Relaxed point defects in ZrTb5N6 (P63/mmc)

Each is one defect in a periodic cell, named by the atoms that it adds and removes. Nearby atoms may have rearranged, and its site needn't be the most stable one. Unless it was free, the lattice is the bulk crystal's, which may come from another functional.

O in place of one N atom (N83OTb70Zr14), relaxed in r2SCAN:
168
Lattice="-8.5514 -2.9623 0 6.8411 -5.9246 0 0 0 34.0457" pbc="T T T"
Tb 3.43 -5.924 -0.001
Tb -5.131 -2.954 -0.001
Tb -1.713 -2.967 -0.001
Tb 1.713 -2.961 0
O -1.708 -6.911 1.438
N 1.693 -6.917 1.436
N -3.405 -3.962 1.436
N -0.004 -3.968 1.435
N -6.853 -3.935 1.436
N 3.441 -3.944 1.436
N -1.704 -0.967 1.436
Tb 0.026 -7.911 2.898
Tb 5.11 -4.95 2.898
Tb -5.126 -4.943 2.875
Tb -1.709 -4.909 2.898
Tb 1.705 -4.935 2.874
Tb -3.418 -1.974 2.874
Tb 0.007 -1.968 2.875
N -1.71 -8.88 4.285
N -3.413 -5.926 4.285
N -0.003 -5.929 4.285
N 3.439 -5.919 4.285
N -1.713 -2.979 4.285
N 1.712 -2.962 4.298
N -5.142 -2.949 4.285
Tb -1.709 -6.911 5.741
Tb 1.713 -6.91 5.744
Tb -6.84 -3.952 5.743
Tb -3.421 -3.949 5.744
Tb 0.004 -3.948 5.743
Tb 3.42 -3.947 5.743
Tb -1.708 -0.989 5.744
N 0.003 -7.897 7.155
N -5.129 -4.936 7.153
N -1.711 -4.936 7.155
N 1.712 -4.937 7.153
N 5.133 -4.939 7.155
N -3.419 -1.974 7.151
N 0 -1.974 7.153
Zr -3.419 -5.925 8.509
Zr 0.001 -5.923 8.509
Zr 3.423 -5.923 8.509
Zr -8.549 -2.961 8.509
Zr -5.131 -2.961 8.509
Zr -1.709 -2.963 8.509
Zr 1.711 -2.962 8.51
N -3.419 -1.974 9.85
N 0.002 -7.899 9.852
N -5.13 -4.936 9.851
N -1.709 -4.936 9.852
N 1.712 -4.937 9.851
N 5.132 -4.937 9.852
N 0.001 -1.974 9.851
Tb -1.709 -6.911 11.29
Tb 1.712 -6.911 11.289
Tb -6.84 -3.949 11.29
Tb -3.419 -3.949 11.289
Tb 0.001 -3.949 11.29
Tb 3.422 -3.949 11.289
Tb -1.709 -0.987 11.289
N -3.419 -5.924 12.712
N 0.001 -5.924 12.712
N 3.422 -5.924 12.712
N -8.55 -2.962 12.711
N -5.13 -2.962 12.712
N -1.709 -2.962 12.711
N 1.712 -2.962 12.711
Tb 0.001 -7.899 14.153
Tb -5.13 -4.936 14.153
Tb -1.709 -4.936 14.153
Tb 1.712 -4.937 14.153
Tb 5.132 -4.936 14.153
Tb -3.419 -1.974 14.153
Tb 0.001 -1.974 14.153
N -1.709 -6.911 15.586
N 1.712 -6.911 15.585
N -6.84 -3.949 15.585
N -3.419 -3.949 15.585
N 0.001 -3.949 15.585
N 3.422 -3.949 15.585
N -1.709 -0.987 15.585
Tb -3.419 -5.924 17.023
Tb 0.001 -5.924 17.023
Tb 3.422 -5.924 17.023
Tb -8.55 -2.962 17.023
Tb -5.13 -2.962 17.023
Tb -1.709 -2.962 17.023
Tb 1.712 -2.962 17.023
N 0.001 -7.899 18.46
N -5.129 -4.936 18.46
N -1.709 -4.936 18.46
N 1.712 -4.936 18.46
N 5.132 -4.936 18.46
N -3.419 -1.974 18.46
N 0.001 -1.974 18.46
Tb -1.709 -6.911 19.893
Tb 1.712 -6.911 19.893
Tb -6.84 -3.949 19.893
Tb -3.419 -3.949 19.893
Tb 0.001 -3.949 19.893
Tb 3.422 -3.949 19.893
Tb -1.709 -0.987 19.893
N -3.419 -5.924 21.334
N 0.001 -5.924 21.334
N 3.422 -5.924 21.334
N -8.55 -2.961 21.334
N -5.129 -2.961 21.334
N -1.709 -2.961 21.334
N 1.712 -2.961 21.334
Tb 0.001 -7.898 22.756
Tb -5.129 -4.936 22.756
Tb -1.709 -4.936 22.756
Tb 1.712 -4.936 22.756
Tb 5.132 -4.936 22.756
Tb -3.419 -1.974 22.757
Tb 0.001 -1.974 22.756
N -1.709 -6.911 24.194
N 1.712 -6.911 24.194
N -6.84 -3.949 24.194
N -3.419 -3.949 24.194
N 0.001 -3.949 24.194
N 3.422 -3.949 24.194
N -1.709 -0.987 24.194
Zr -3.419 -5.924 25.537
Zr 0.001 -5.924 25.537
Zr 3.422 -5.923 25.538
Zr -8.55 -2.961 25.537
Zr -5.13 -2.961 25.538
Zr -1.709 -2.962 25.538
Zr 1.712 -2.961 25.537
N -1.709 -6.911 26.89
N 1.712 -6.911 26.891
N -6.84 -3.949 26.89
N -3.42 -3.948 26.891
N 0.002 -3.949 26.89
N 3.422 -3.949 26.89
N -1.709 -0.987 26.891
Tb 0.001 -7.898 28.308
Tb -5.129 -4.937 28.307
Tb -1.709 -4.937 28.308
Tb 1.711 -4.937 28.307
Tb 5.133 -4.936 28.308
Tb -3.419 -1.974 28.305
Tb 0.002 -1.973 28.307
N -3.421 -5.925 29.753
N 0.001 -5.921 29.753
N 3.422 -5.923 29.757
N -8.547 -2.963 29.753
N -5.13 -2.962 29.757
N -1.708 -2.962 29.757
N 1.712 -2.961 29.759
Tb -1.708 -6.911 31.168
Tb 1.715 -6.913 31.165
Tb -6.838 -3.949 31.164
Tb -3.418 -3.945 31.165
Tb 0.002 -3.947 31.164
Tb 3.422 -3.95 31.164
Tb -1.711 -0.988 31.165
N -0.005 -7.897 32.634
N -5.115 -4.95 32.634
N -1.707 -4.943 32.634
N 1.692 -4.942 32.634
N 5.138 -4.931 32.634
N -3.419 -1.974 32.618
N 0.007 -1.954 32.634
Tb -3.443 -5.91 34.019
Tb 0.026 -5.909 34.019
Tb 0.003 -0.027 34.019
